Relaxed structures from a DFT study of Mg at the Σ13 (320)[001] symmetric tilt grain boundary in fcc Cu

They can include metastable forms and reference structures, such as a clean host or a free molecule. Learned potentials proposed many of the starting structures, and made any amorphous part.

A periodic cell (Cu149Mg), relaxed in r2SCAN with the first 24 atoms held:
150
Lattice="5.3635 6.4461 0 -5.3635 6.4461 0 0 0 25.2424" pbc="T T T"
Cu -1.787 2.502 0
Cu 1.788 2.502 0
Cu -3.575 6.273 0
Cu 0 6.273 0
Cu 3.576 6.273 0
Cu 0 8.948 0
Cu -1.787 4.928 1.133
Cu 1.788 4.928 1.133
Cu 0 11.374 1.133
Cu 0 1.008 1.271
Cu -1.787 7.453 1.271
Cu 1.788 7.454 1.271
Cu 0 3.432 1.736
Cu -1.787 9.878 1.736
Cu 1.788 9.878 1.736
Cu 0 3.432 23.506
Cu -1.787 9.878 23.506
Cu 1.788 9.878 23.506
Cu 0 1.008 23.971
Cu -1.787 7.453 23.971
Cu 1.788 7.454 23.971
Cu -1.787 4.928 24.109
Cu 1.788 4.928 24.109
Cu 0 11.374 24.109
Cu -3.576 5.951 2.445
Cu 0.001 5.952 2.446
Cu 3.575 5.952 2.446
Cu -3.576 8.449 2.71
Cu 0 8.449 2.71
Cu 3.576 8.449 2.711
Cu -1.786 4.425 3.432
Cu 1.788 4.425 3.433
Cu -0.001 10.871 3.432
Cu 0 0.507 3.807
Cu -1.787 6.953 3.807
Cu 1.788 6.954 3.808
Cu 0.001 2.955 4.274
Cu -1.79 9.401 4.274
Cu 1.788 9.402 4.273
Cu -3.575 5.437 4.87
Cu 0.004 5.438 4.874
Cu 3.574 5.438 4.874
Cu -3.576 7.931 5.25
Cu -0.001 7.933 5.249
Cu 3.576 7.933 5.25
Cu -1.783 3.943 5.84
Cu 1.788 3.942 5.847
Cu -0.003 10.389 5.84
Cu -1.785 6.429 6.294
Cu 1.788 6.433 6.299
Cu -0.002 12.875 6.295
Cu 0.004 2.468 6.749
Cu -1.792 8.915 6.749
Cu 1.788 8.918 6.745
Cu -3.575 4.928 7.329
Cu 0.007 4.93 7.343
Cu 3.57 4.93 7.343
Cu -3.576 7.415 7.722
Cu -0.001 7.424 7.722
Cu 3.575 7.424 7.723
Cu -1.779 3.461 8.298
Cu 1.788 3.454 8.325
Cu -0.008 9.907 8.298
Cu -1.787 5.907 8.783
Cu 1.788 5.909 8.793
Cu -0.001 12.354 8.783
Cu 0.01 1.98 9.166
Cu -1.798 8.427 9.166
Cu 1.788 8.441 9.163
Cu -3.575 4.429 9.849
Cu 0.014 4.411 9.882
Cu 3.562 4.411 9.882
Cu -3.575 6.913 10.17
Cu 0.002 6.906 10.151
Cu 3.574 6.906 10.151
Cu -1.778 2.974 10.781
Cu -0.009 9.42 10.781
Cu 1.788 2.976 10.893
Cu -1.761 5.437 11.319
Cu -0.025 11.883 11.319
Cu 1.788 5.386 11.352
Cu -0.02 1.502 11.486
Cu -1.768 7.949 11.486
Cu 1.788 7.895 11.47
Cu -0.054 3.907 12.622
Cu 0.009 6.587 12.622
Cu 3.568 6.587 12.622
Cu -3.575 6.655 12.622
Mg 1.789 10.348 12.622
Cu -1.735 10.354 12.622
Cu -0.019 1.502 13.759
Cu -1.768 7.948 13.759
Cu 1.788 7.894 13.775
Cu -1.762 5.436 13.926
Cu 1.788 5.386 13.892
Cu -0.026 11.882 13.926
Cu 1.789 2.975 14.351
Cu -1.778 2.973 14.464
Cu -0.008 9.42 14.463
Cu -3.575 6.911 15.075
Cu 0.002 6.905 15.094
Cu 3.575 6.905 15.093
Cu -3.575 4.428 15.395
Cu 0.014 4.411 15.362
Cu 3.562 4.411 15.362
Cu 0.011 1.979 16.079
Cu -1.797 8.426 16.079
Cu 1.788 8.44 16.082
Cu -1.786 5.907 16.461
Cu 1.788 5.908 16.45
Cu -0.001 12.353 16.461
Cu -1.779 3.46 16.946
Cu 1.788 3.454 16.919
Cu -0.009 9.907 16.946
Cu -3.575 7.415 17.522
Cu 0.001 7.423 17.522
Cu 3.576 7.423 17.521
Cu -3.576 4.928 17.914
Cu 0.006 4.93 17.9
Cu 3.569 4.93 17.9
Cu 0.005 2.468 18.495
Cu -1.791 8.914 18.495
Cu 1.788 8.917 18.498
Cu -1.785 6.428 18.949
Cu 1.788 6.433 18.945
Cu -0.002 12.875 18.948
Cu -1.784 3.942 19.403
Cu 1.788 3.942 19.395
Cu -0.004 10.389 19.403
Cu -3.575 7.931 19.994
Cu 0 7.933 19.994
Cu 3.577 7.933 19.994
Cu -3.576 5.437 20.373
Cu 0.003 5.438 20.369
Cu 3.573 5.438 20.369
Cu 0.002 2.955 20.969
Cu -1.789 9.401 20.969
Cu 1.788 9.403 20.97
Cu 0 0.507 21.436
Cu -1.787 6.953 21.436
Cu 1.788 6.954 21.434
Cu -1.786 4.426 21.81
Cu 1.788 4.425 21.809
Cu -0.002 10.872 21.81
Cu -3.575 8.449 22.533
Cu 0 8.449 22.533
Cu 3.576 8.449 22.532
Cu -3.576 5.952 22.797
Cu 0.001 5.952 22.796
Cu 3.575 5.952 22.796

A periodic cell (Cu149Mg), relaxed in r2SCAN with the first 24 atoms held:
150
Lattice="5.3635 6.4461 0 -5.3635 6.4461 0 0 0 25.2424" pbc="T T T"
Cu -1.787 2.502 0
Cu 1.788 2.502 0
Cu -3.575 6.273 0
Cu 0 6.273 0
Cu 3.576 6.273 0
Cu 0 8.948 0
Cu -1.787 4.928 1.133
Cu 1.788 4.928 1.133
Cu 0 11.374 1.133
Cu 0 1.008 1.271
Cu -1.787 7.453 1.271
Cu 1.788 7.454 1.271
Cu 0 3.432 1.736
Cu -1.787 9.878 1.736
Cu 1.788 9.878 1.736
Cu 0 3.432 23.506
Cu -1.787 9.878 23.506
Cu 1.788 9.878 23.506
Cu 0 1.008 23.971
Cu -1.787 7.453 23.971
Cu 1.788 7.454 23.971
Cu -1.787 4.928 24.109
Cu 1.788 4.928 24.109
Cu 0 11.374 24.109
Cu -3.575 5.947 2.449
Cu 3.575 5.947 2.45
Cu 0.001 5.946 2.45
Cu -3.574 8.444 2.712
Cu 0 8.444 2.714
Cu 3.574 8.444 2.712
Cu -1.787 4.416 3.436
Cu 1.788 4.416 3.436
Cu 0 10.863 3.436
Cu 0 0.498 3.809
Cu -1.786 6.943 3.813
Cu 1.787 6.943 3.813
Cu 0 2.943 4.276
Cu -1.787 9.391 4.28
Cu 1.786 9.391 4.28
Cu -3.572 5.422 4.877
Cu 0.001 5.421 4.882
Cu 3.574 5.423 4.878
Cu -3.574 7.918 5.251
Cu 0 7.915 5.257
Cu 3.574 7.918 5.251
Cu -1.785 3.924 5.853
Cu 1.786 3.924 5.853
Cu 0 10.371 5.852
Cu -1.785 6.409 6.306
Cu 1.786 6.409 6.307
Cu 0 12.855 6.289
Cu 0 2.453 6.751
Cu -1.787 8.895 6.757
Cu 1.787 8.895 6.757
Cu -3.571 4.899 7.347
Cu 3.572 4.899 7.347
Cu 0 4.907 7.365
Cu -3.583 7.397 7.714
Cu -0.001 7.4 7.734
Cu 3.582 7.397 7.714
Cu -1.79 3.435 8.332
Cu 1.791 3.436 8.332
Cu 0 9.864 8.342
Cu -1.798 5.884 8.805
Cu 1.797 5.885 8.805
Cu 0.001 12.302 8.761
Cu 0 1.964 9.164
Cu -1.799 8.401 9.172
Cu 1.799 8.401 9.172
Cu -3.591 4.391 9.893
Cu 0 4.362 9.904
Cu 3.592 4.392 9.893
Cu -3.635 6.869 10.136
Cu 3.635 6.869 10.136
Cu -0.001 6.856 10.153
Cu -1.824 2.96 10.876
Cu 1.824 2.961 10.875
Mg -0.001 9.361 11.264
Cu 0 11.907 11.345
Cu -1.782 5.354 11.354
Cu 1.781 5.354 11.354
Cu -1.887 7.775 11.444
Cu 1.885 7.775 11.443
Cu 0 1.534 11.494
Cu 0 3.93 12.634
Cu -3.597 6.579 12.641
Cu 0 6.644 12.602
Cu 3.597 6.579 12.64
Cu -1.921 10.445 12.726
Cu 1.919 10.445 12.725
Cu -1.798 8.036 13.707
Cu 1.798 8.036 13.707
Cu 0.001 1.505 13.762
Cu -1.747 5.492 13.918
Cu 1.747 5.493 13.918
Cu 0 11.876 13.906
Cu -1.75 3.039 14.397
Cu 1.751 3.039 14.398
Cu 0.001 9.493 14.365
Cu -3.558 6.964 15.073
Cu 0.001 6.993 15.06
Cu 3.559 6.964 15.073
Cu -3.556 4.469 15.353
Cu 0 4.482 15.378
Cu 3.556 4.469 15.354
Cu -1.79 8.488 16.046
Cu 1.791 8.488 16.046
Cu 0 2.033 16.068
Cu 0 12.403 16.432
Cu -1.777 5.964 16.451
Cu 1.779 5.964 16.451
Cu -1.785 3.504 16.923
Cu 1.785 3.503 16.923
Cu 0 9.952 16.903
Cu -3.572 7.465 17.507
Cu 0.001 7.471 17.504
Cu 3.573 7.465 17.507
Cu -3.576 4.97 17.885
Cu 0 4.971 17.902
Cu 3.575 4.97 17.885
Cu 0 2.505 18.488
Cu -1.786 8.954 18.477
Cu 1.787 8.954 18.477
Cu 0 0.018 18.93
Cu -1.787 6.466 18.939
Cu 1.787 6.466 18.939
Cu -1.79 3.973 19.39
Cu 1.79 3.973 19.39
Cu 0 10.42 19.383
Cu -3.574 7.959 19.984
Cu 0.001 7.96 19.983
Cu 3.575 7.959 19.984
Cu -3.577 5.462 20.36
Cu 0 5.462 20.366
Cu 3.577 5.462 20.36
Cu 0 2.976 20.963
Cu -1.786 9.421 20.959
Cu 1.787 9.421 20.959
Cu 0 0.524 21.427
Cu -1.788 6.97 21.431
Cu 1.788 6.97 21.431
Cu -1.79 4.44 21.804
Cu 1.79 4.44 21.804
Cu 0 10.886 21.803
Cu -3.575 8.458 22.527
Cu 0.001 8.458 22.527
Cu 3.576 8.458 22.527
Cu -3.577 5.959 22.793
Cu 0 5.958 22.795
Cu 3.576 5.959 22.793

A periodic cell (Cu150Mg), relaxed in r2SCAN with the first 24 atoms held:
151
Lattice="5.3635 6.4461 0 -5.3635 6.4461 0 0 0 25.2424" pbc="T T T"
Cu -1.787 2.502 0
Cu 1.788 2.502 0
Cu -3.575 6.273 0
Cu 0 6.273 0
Cu 3.576 6.273 0
Cu 0 8.948 0
Cu -1.787 4.928 1.133
Cu 1.788 4.928 1.133
Cu 0 11.374 1.133
Cu 0 1.008 1.271
Cu -1.787 7.453 1.271
Cu 1.788 7.454 1.271
Cu 0 3.432 1.736
Cu -1.787 9.878 1.736
Cu 1.788 9.878 1.736
Cu 0 3.432 23.506
Cu -1.787 9.878 23.506
Cu 1.788 9.878 23.506
Cu 0 1.008 23.971
Cu -1.787 7.453 23.971
Cu 1.788 7.454 23.971
Cu -1.787 4.928 24.109
Cu 1.788 4.928 24.109
Cu 0 11.374 24.109
Cu -3.577 5.948 2.436
Cu 0.002 5.949 2.436
Cu 3.576 5.952 2.435
Cu -3.574 8.444 2.694
Cu -0.002 8.444 2.695
Cu 3.575 8.445 2.697
Cu -1.788 4.417 3.407
Cu 1.793 4.418 3.418
Cu -0.006 10.865 3.418
Cu 0.001 0.5 3.79
Cu -1.788 6.938 3.79
Cu 1.788 6.947 3.79
Cu 0.007 2.945 4.244
Cu 1.78 9.391 4.244
Cu -1.788 9.388 4.252
Cu -3.582 5.423 4.848
Cu 0.008 5.422 4.848
Cu 3.576 5.433 4.845
Cu -3.567 7.912 5.221
Cu -0.009 7.912 5.22
Cu 3.576 7.923 5.223
Cu -1.787 3.93 5.771
Cu 1.801 3.927 5.811
Cu -0.014 10.373 5.811
Cu -1.788 6.393 6.269
Cu 1.789 6.419 6.266
Cu -0.001 12.866 6.266
Cu 0.022 2.451 6.692
Cu -1.788 8.886 6.719
Cu 1.765 8.897 6.693
Cu -3.598 4.906 7.301
Cu 0.022 4.906 7.301
Cu 3.575 4.923 7.293
Cu -3.558 7.383 7.687
Cu -0.019 7.383 7.686
Cu 3.574 7.417 7.69
Cu -1.788 3.448 8.131
Cu 1.821 3.431 8.266
Cu -0.033 9.877 8.266
Cu 1.802 5.895 8.744
Cu -0.014 12.342 8.744
Cu -1.788 5.85 8.764
Cu 0.048 1.956 9.09
Cu 1.739 8.401 9.091
Cu -1.788 8.378 9.15
Cu 0.081 4.39 9.827
Cu 3.576 4.416 9.806
Cu 1.706 10.836 9.826
Cu -3.594 6.866 10.132
Cu 0.018 6.865 10.132
Cu 3.575 6.905 10.127
Cu -1.789 2.954 10.398
Cu 1.881 2.944 10.8
Cu -0.093 9.39 10.799
Cu -1.789 5.289 11.257
Cu 1.861 5.425 11.297
Cu -0.073 11.872 11.297
Cu 0.002 1.544 11.441
Cu 1.785 7.99 11.442
Cu -1.788 7.801 11.47
Cu 0.323 3.917 12.545
Cu 1.464 10.362 12.543
Cu -1.788 2.743 12.637
Cu -3.637 6.588 12.585
Cu 0.062 6.586 12.584
Cu 3.576 6.608 12.624
Cu -1.787 10.345 12.62
Cu -1.786 7.894 13.74
Cu 0.004 1.517 13.788
Mg -1.788 5.225 13.843
Cu 1.785 7.962 13.789
Cu 1.81 5.404 13.923
Cu -0.021 11.851 13.923
Cu 1.834 2.954 14.421
Cu -0.043 9.401 14.421
Cu -1.787 2.849 14.897
Cu 3.576 6.841 15.107
Cu -3.585 6.864 15.086
Cu 0.011 6.863 15.087
Cu 3.576 4.383 15.399
Cu 0.077 4.355 15.473
Cu 1.712 10.801 15.472
Cu -1.787 8.36 16.073
Cu 0.066 1.921 16.158
Cu 1.723 8.367 16.159
Cu -1.787 5.837 16.493
Cu 1.794 5.87 16.489
Cu -0.005 12.316 16.49
Cu 1.836 3.406 16.98
Cu -0.047 9.852 16.98
Cu -1.788 3.439 17.128
Cu 3.576 7.401 17.539
Cu -3.547 7.36 17.553
Cu -0.027 7.359 17.553
Cu 3.576 4.909 17.937
Cu -3.603 4.891 17.96
Cu 0.028 4.891 17.959
Cu 0.027 2.435 18.549
Cu -1.787 8.865 18.524
Cu 1.762 8.881 18.549
Cu -1.787 6.378 18.988
Cu 1.792 6.409 18.97
Cu -0.003 12.855 18.971
Cu 1.808 3.914 19.432
Cu -0.02 10.361 19.432
Cu -1.787 3.918 19.48
Cu -3.567 7.9 20.022
Cu -0.007 7.9 20.022
Cu 3.577 7.914 20.014
Cu -3.587 5.414 20.401
Cu 0.012 5.413 20.4
Cu 3.576 5.425 20.393
Cu 0.01 2.937 20.997
Cu -1.787 9.379 20.99
Cu 1.779 9.384 20.997
Cu -0.002 0.494 21.451
Cu -1.788 6.932 21.457
Cu 1.79 6.94 21.45
Cu -1.787 4.413 21.838
Cu 1.796 4.413 21.825
Cu -0.009 10.859 21.825
Cu -3.574 8.441 22.548
Cu -0.001 8.441 22.547
Cu 3.576 8.442 22.544
Cu -3.579 5.947 22.808
Cu 0.004 5.947 22.807
Cu 3.576 5.95 22.808

A periodic cell (Cu149Mg), relaxed in r2SCAN with the first 24 atoms held:
150
Lattice="5.3635 6.4461 0 -5.3635 6.4461 0 0 0 25.2424" pbc="T T T"
Cu -1.787 2.502 0
Cu 1.788 2.502 0
Cu -3.575 6.273 0
Cu 0 6.273 0
Cu 3.576 6.273 0
Cu 0 8.948 0
Cu -1.787 4.928 1.133
Cu 1.788 4.928 1.133
Cu 0 11.374 1.133
Cu 0 1.008 1.271
Cu -1.787 7.453 1.271
Cu 1.788 7.454 1.271
Cu 0 3.432 1.736
Cu -1.787 9.878 1.736
Cu 1.788 9.878 1.736
Cu 0 3.432 23.506
Cu -1.787 9.878 23.506
Cu 1.788 9.878 23.506
Cu 0 1.008 23.971
Cu -1.787 7.453 23.971
Cu 1.788 7.454 23.971
Cu -1.787 4.928 24.109
Cu 1.788 4.928 24.109
Cu 0 11.374 24.109
Cu -3.576 5.949 2.447
Cu 0.001 5.949 2.448
Cu 3.575 5.949 2.448
Cu -3.576 8.447 2.711
Cu 0 8.447 2.712
Cu 3.575 8.447 2.712
Cu -1.786 4.42 3.436
Cu 1.788 4.421 3.434
Cu -0.001 10.867 3.436
Cu -0.001 0.502 3.808
Cu -1.787 6.948 3.808
Cu 1.788 6.95 3.81
Cu 0.001 2.95 4.278
Cu -1.789 9.396 4.278
Cu 1.787 9.397 4.279
Cu -3.575 5.428 4.871
Cu 0.004 5.433 4.876
Cu 3.574 5.433 4.876
Cu -3.576 7.92 5.248
Cu -0.001 7.927 5.253
Cu 3.576 7.927 5.253
Cu 1.788 3.934 5.848
Cu -1.782 3.935 5.851
Cu -0.005 10.381 5.851
Cu -1.788 6.418 6.296
Cu 1.787 6.426 6.304
Cu 0 12.864 6.296
Cu 0.01 2.454 6.753
Cu -1.799 8.901 6.753
Cu 1.787 8.917 6.754
Cu -3.576 4.919 7.344
Cu 0.006 4.917 7.344
Cu 3.57 4.918 7.344
Cu -3.576 7.406 7.726
Cu -0.008 7.413 7.721
Cu 3.581 7.413 7.721
Cu -1.764 3.433 8.322
Cu 1.788 3.446 8.327
Cu -0.025 9.88 8.32
Cu -1.762 5.918 8.79
Cu 1.787 5.89 8.8
Cu -0.026 12.365 8.79
Cu 1.786 8.374 9.137
Cu 0.004 1.991 9.19
Cu -1.792 8.438 9.19
Cu 0.002 4.428 9.888
Cu 3.573 4.429 9.887
Mg -3.577 4.36 10.007
Cu -3.576 6.93 10.139
Cu 0.001 6.939 10.179
Cu 3.572 6.94 10.179
Cu 1.788 3.031 10.878
Cu -1.666 2.967 11.014
Cu -0.124 9.413 11.013
Cu -1.686 5.416 11.409
Cu 1.788 5.468 11.354
Cu -0.104 11.862 11.409
Cu 0.076 1.445 11.499
Cu -1.865 7.891 11.5
Cu 1.786 8.037 11.474
Cu -3.576 6.501 12.623
Cu 0.026 6.687 12.639
Cu 3.549 6.688 12.639
Cu 0.074 3.947 12.663
Cu -1.863 10.393 12.663
Cu 1.786 10.372 12.718
Cu 0.029 1.508 13.76
Cu -1.816 7.953 13.761
Cu 1.788 8.003 13.764
Cu -1.748 5.437 13.921
Cu 1.788 5.465 13.915
Cu -0.041 11.884 13.922
Cu -1.752 3.014 14.368
Cu 1.789 3.021 14.401
Cu -0.035 9.46 14.369
Cu -3.576 6.918 15.08
Cu 0.002 6.952 15.086
Cu 3.574 6.953 15.086
Cu -3.576 4.431 15.342
Cu 0.015 4.449 15.372
Cu 3.561 4.449 15.373
Cu 0.008 2.013 16.07
Cu -1.795 8.459 16.07
Cu 1.788 8.465 16.073
Cu -1.785 5.932 16.451
Cu 1.788 5.943 16.459
Cu -0.003 12.379 16.451
Cu -1.784 3.481 16.911
Cu 1.788 3.483 16.932
Cu -0.004 9.928 16.911
Cu -3.575 7.442 17.514
Cu -0.002 7.449 17.518
Cu 3.578 7.448 17.518
Cu -3.576 4.946 17.886
Cu 0 4.951 17.898
Cu 3.575 4.951 17.899
Cu 0.001 2.49 18.491
Cu -1.788 8.936 18.491
Cu 1.788 8.937 18.488
Cu 0.001 0.002 18.941
Cu -1.789 6.448 18.941
Cu 1.788 6.45 18.945
Cu -1.789 3.959 19.389
Cu 1.787 3.96 19.396
Cu 0.001 10.405 19.389
Cu -3.575 7.947 19.989
Cu 0 7.947 19.992
Cu 3.577 7.947 19.991
Cu -3.576 5.45 20.363
Cu -0.002 5.451 20.366
Cu 3.577 5.451 20.366
Cu 0 2.967 20.965
Cu -1.787 9.413 20.965
Cu 1.788 9.412 20.964
Cu 0.001 0.516 21.433
Cu -1.789 6.962 21.432
Cu 1.788 6.962 21.434
Cu -1.789 4.433 21.805
Cu 1.788 4.434 21.807
Cu 0.001 10.879 21.805
Cu -3.575 8.454 22.53
Cu 0 8.454 22.53
Cu 3.576 8.454 22.53
Cu -3.576 5.955 22.794
Cu -0.001 5.955 22.795
Cu 3.576 5.955 22.795

A periodic cell (Cu149Mg), relaxed in r2SCAN with the first 24 atoms held:
150
Lattice="5.3635 6.4461 0 -5.3635 6.4461 0 0 0 25.2424" pbc="T T T"
Cu -1.787 2.502 0
Cu 1.788 2.502 0
Cu -3.575 6.273 0
Cu 0 6.273 0
Cu 3.576 6.273 0
Cu 0 8.948 0
Cu -1.787 4.928 1.133
Cu 1.788 4.928 1.133
Cu 0 11.374 1.133
Cu 0 1.008 1.271
Cu -1.787 7.453 1.271
Cu 1.788 7.454 1.271
Cu 0 3.432 1.736
Cu -1.787 9.878 1.736
Cu 1.788 9.878 1.736
Cu 0 3.432 23.506
Cu -1.787 9.878 23.506
Cu 1.788 9.878 23.506
Cu 0 1.008 23.971
Cu -1.787 7.453 23.971
Cu 1.788 7.454 23.971
Cu -1.787 4.928 24.109
Cu 1.788 4.928 24.109
Cu 0 11.374 24.109
Cu -3.574 5.949 2.446
Cu 0 5.949 2.446
Cu 3.574 5.949 2.446
Cu -3.575 8.447 2.71
Cu 0 8.447 2.711
Cu 3.575 8.447 2.711
Cu -1.786 4.421 3.433
Cu 1.786 4.42 3.433
Cu 0.001 10.868 3.433
Cu 0 0.503 3.803
Cu -1.785 6.949 3.808
Cu 1.786 6.949 3.808
Cu 0 2.948 4.275
Cu -1.788 9.398 4.275
Cu 1.788 9.397 4.275
Cu -3.57 5.431 4.872
Cu 0.001 5.431 4.876
Cu 3.573 5.431 4.872
Cu -3.573 7.924 5.247
Cu 3.573 7.924 5.248
Cu 0 7.928 5.252
Cu -1.783 3.932 5.847
Cu 1.784 3.932 5.846
Cu 0 10.382 5.845
Cu -1.783 6.423 6.298
Cu 1.783 6.423 6.298
Cu 0 12.869 6.282
Cu 0 2.453 6.748
Cu -1.788 8.908 6.75
Cu 1.788 8.908 6.75
Cu -3.566 4.92 7.332
Cu 3.566 4.92 7.332
Cu 0.001 4.916 7.351
Cu -3.574 7.409 7.72
Cu -0.001 7.411 7.729
Cu 3.572 7.41 7.72
Cu -1.772 3.436 8.316
Cu 1.773 3.436 8.316
Cu 0 9.905 8.311
Cu -1.784 5.892 8.791
Cu 1.784 5.893 8.792
Cu 0 12.355 8.757
Cu 0 1.969 9.176
Cu -1.783 8.418 9.165
Cu 1.783 8.418 9.165
Cu -3.547 4.392 9.836
Cu 3.548 4.392 9.836
Cu 0 4.392 9.915
Cu -3.561 6.927 10.16
Cu 0 6.871 10.166
Cu 3.561 6.927 10.16
Cu -0.001 9.364 10.798
Cu -1.808 2.988 10.876
Cu 1.807 2.988 10.876
Cu -1.82 5.408 11.355
Cu 1.82 5.409 11.354
Mg 0 11.821 11.393
Cu 0 1.552 11.497
Cu -1.775 7.935 11.492
Cu 1.774 7.935 11.492
Cu 0 3.933 12.632
Cu 0 6.581 12.622
Cu -3.543 6.662 12.663
Cu 3.544 6.661 12.662
Cu -1.857 10.324 12.674
Cu 1.856 10.324 12.675
Cu 0 1.497 13.767
Cu -1.76 7.962 13.772
Cu 1.761 7.962 13.772
Cu -1.782 5.424 13.911
Cu 1.782 5.424 13.911
Cu 0 11.904 13.983
Cu -1.778 2.989 14.391
Cu 1.78 2.989 14.39
Cu 0.001 9.481 14.37
Cu -3.562 6.935 15.103
Cu 0.001 6.922 15.087
Cu 3.563 6.935 15.103
Cu -3.563 4.433 15.364
Cu 0 4.426 15.358
Cu 3.563 4.433 15.364
Cu 0 1.999 16.079
Cu -1.78 8.453 16.078
Cu 1.781 8.453 16.078
Cu -1.781 5.923 16.458
Cu 1.782 5.923 16.458
Cu 0 12.379 16.477
Cu -1.786 3.47 16.923
Cu 1.786 3.47 16.923
Cu 0 9.926 16.918
Cu -3.57 7.438 17.528
Cu 0.001 7.439 17.521
Cu 3.571 7.438 17.528
Cu -3.572 4.942 17.898
Cu 0 4.939 17.899
Cu 3.572 4.941 17.898
Cu 0 2.481 18.495
Cu -1.785 8.931 18.494
Cu 1.787 8.931 18.494
Cu -1.785 6.441 18.947
Cu 1.785 6.441 18.947
Cu 0 12.89 18.953
Cu -1.787 3.952 19.395
Cu 1.788 3.952 19.395
Cu 0 10.401 19.393
Cu -3.573 7.942 19.996
Cu 0.001 7.942 19.994
Cu 3.575 7.942 19.996
Cu -3.574 5.445 20.367
Cu 0 5.444 20.368
Cu 3.575 5.445 20.367
Cu 0 2.962 20.968
Cu -1.787 9.409 20.968
Cu 1.788 9.409 20.968
Cu 0 0.513 21.437
Cu -1.787 6.959 21.435
Cu 1.787 6.959 21.435
Cu -1.788 4.43 21.808
Cu 1.788 4.43 21.808
Cu 0 10.877 21.807
Cu -3.575 8.452 22.533
Cu 0 8.453 22.533
Cu 3.576 8.452 22.533
Cu -3.575 5.954 22.795
Cu 0 5.954 22.796
Cu 3.575 5.954 22.795

A periodic cell (Cu149Mg), relaxed in r2SCAN with the first 24 atoms held:
150
Lattice="5.3635 6.4461 0 -5.3635 6.4461 0 0 0 25.2424" pbc="T T T"
Cu -1.787 2.502 0
Cu 1.788 2.502 0
Cu -3.575 6.273 0
Cu 0 6.273 0
Cu 3.576 6.273 0
Cu 0 8.948 0
Cu -1.787 4.928 1.133
Cu 1.788 4.928 1.133
Cu 0 11.374 1.133
Cu 0 1.008 1.271
Cu -1.787 7.453 1.271
Cu 1.788 7.454 1.271
Cu 0 3.432 1.736
Cu -1.787 9.878 1.736
Cu 1.788 9.878 1.736
Cu 0 3.432 23.506
Cu -1.787 9.878 23.506
Cu 1.788 9.878 23.506
Cu 0 1.008 23.971
Cu -1.787 7.453 23.971
Cu 1.788 7.454 23.971
Cu -1.787 4.928 24.109
Cu 1.788 4.928 24.109
Cu 0 11.374 24.109
Cu -3.576 5.951 2.447
Cu 0 5.951 2.448
Cu 3.575 5.951 2.447
Cu -3.576 8.45 2.71
Cu 0 8.45 2.709
Cu 3.576 8.45 2.71
Cu -1.788 4.426 3.435
Cu 1.787 4.427 3.435
Cu 0 10.87 3.436
Cu 0 0.507 3.806
Cu -1.789 6.954 3.808
Cu 1.789 6.954 3.808
Cu 0 2.958 4.275
Cu -1.79 9.403 4.275
Cu 1.789 9.403 4.275
Cu -3.576 5.437 4.876
Cu 0.001 5.44 4.878
Cu 3.578 5.437 4.876
Cu -3.579 7.934 5.248
Cu -0.001 7.934 5.244
Cu 3.578 7.934 5.249
Cu -1.786 3.946 5.849
Cu 1.786 3.946 5.849
Cu 0 10.386 5.851
Cu -1.794 6.432 6.299
Cu 1.794 6.432 6.299
Cu 0 12.876 6.295
Cu -1.794 8.917 6.747
Cu 1.793 8.917 6.747
Cu 0 2.477 6.75
Cu -3.578 4.924 7.347
Cu 3.578 4.924 7.347
Cu 0 4.937 7.351
Cu -3.587 7.426 7.721
Cu -0.001 7.429 7.702
Cu 3.585 7.426 7.721
Cu -1.781 3.468 8.322
Cu 1.781 3.468 8.322
Cu 0 9.887 8.327
Cu -1.801 5.915 8.789
Cu 1.8 5.915 8.789
Cu 0 12.341 8.781
Cu 0 2.001 9.175
Cu -1.806 8.432 9.16
Cu 1.805 8.432 9.16
Cu -3.597 4.389 9.883
Cu 3.596 4.389 9.883
Cu 0 4.47 9.898
Cu -3.602 6.897 10.15
Cu 3.602 6.897 10.15
Cu 0 6.958 10.115
Cu -1.744 3.008 10.845
Cu 1.743 3.009 10.846
Cu 0 9.396 10.912
Cu -1.847 5.405 11.32
Cu 1.847 5.406 11.32
Cu 0 11.831 11.346
Cu -0.001 1.473 11.487
Cu -1.869 7.965 11.469
Cu 1.869 7.966 11.469
Cu -0.001 3.877 12.622
Cu -3.591 6.575 12.622
Mg 0 6.635 12.622
Cu 3.591 6.574 12.622
Cu -1.802 10.34 12.622
Cu 1.801 10.341 12.622
Cu 0 1.473 13.758
Cu -1.869 7.965 13.776
Cu 1.869 7.965 13.776
Cu -1.847 5.406 13.924
Cu 1.847 5.406 13.925
Cu 0 11.83 13.899
Cu 0.001 9.395 14.332
Cu -1.743 3.008 14.398
Cu 1.744 3.008 14.399
Cu -3.602 6.896 15.095
Cu 3.602 6.896 15.094
Cu 0 6.956 15.13
Cu 0 4.469 15.346
Cu -3.596 4.388 15.36
Cu 3.596 4.388 15.36
Cu 0 2 16.07
Cu -1.805 8.431 16.084
Cu 1.806 8.431 16.084
Cu -1.8 5.914 16.455
Cu 1.801 5.914 16.455
Cu 0 12.341 16.462
Cu -1.781 3.467 16.921
Cu 1.781 3.467 16.921
Cu 0 9.886 16.916
Cu -3.586 7.425 17.523
Cu 0 7.429 17.543
Cu 3.587 7.425 17.523
Cu -3.579 4.923 17.896
Cu 0 4.937 17.892
Cu 3.578 4.923 17.896
Cu 0.001 2.476 18.493
Cu -1.793 8.917 18.497
Cu 1.794 8.916 18.497
Cu -1.793 6.432 18.945
Cu 1.794 6.431 18.944
Cu 0 12.876 18.948
Cu -1.786 3.945 19.394
Cu 1.786 3.946 19.394
Cu 0 10.386 19.392
Cu -3.578 7.934 19.995
Cu 0.001 7.935 20
Cu 3.58 7.934 19.995
Cu -3.577 5.437 20.366
Cu 0 5.44 20.364
Cu 3.577 5.437 20.367
Cu 0.001 2.958 20.968
Cu -1.789 9.402 20.968
Cu 1.79 9.403 20.968
Cu 0 0.507 21.436
Cu -1.789 6.954 21.434
Cu 1.789 6.954 21.434
Cu -1.787 4.427 21.807
Cu 1.788 4.427 21.807
Cu 0 10.871 21.807
Cu 0 8.45 22.534
Cu 3.576 8.45 22.532
Cu -3.576 8.45 22.533
Cu -3.576 5.951 22.795
Cu 0 5.952 22.795
Cu 3.576 5.951 22.795
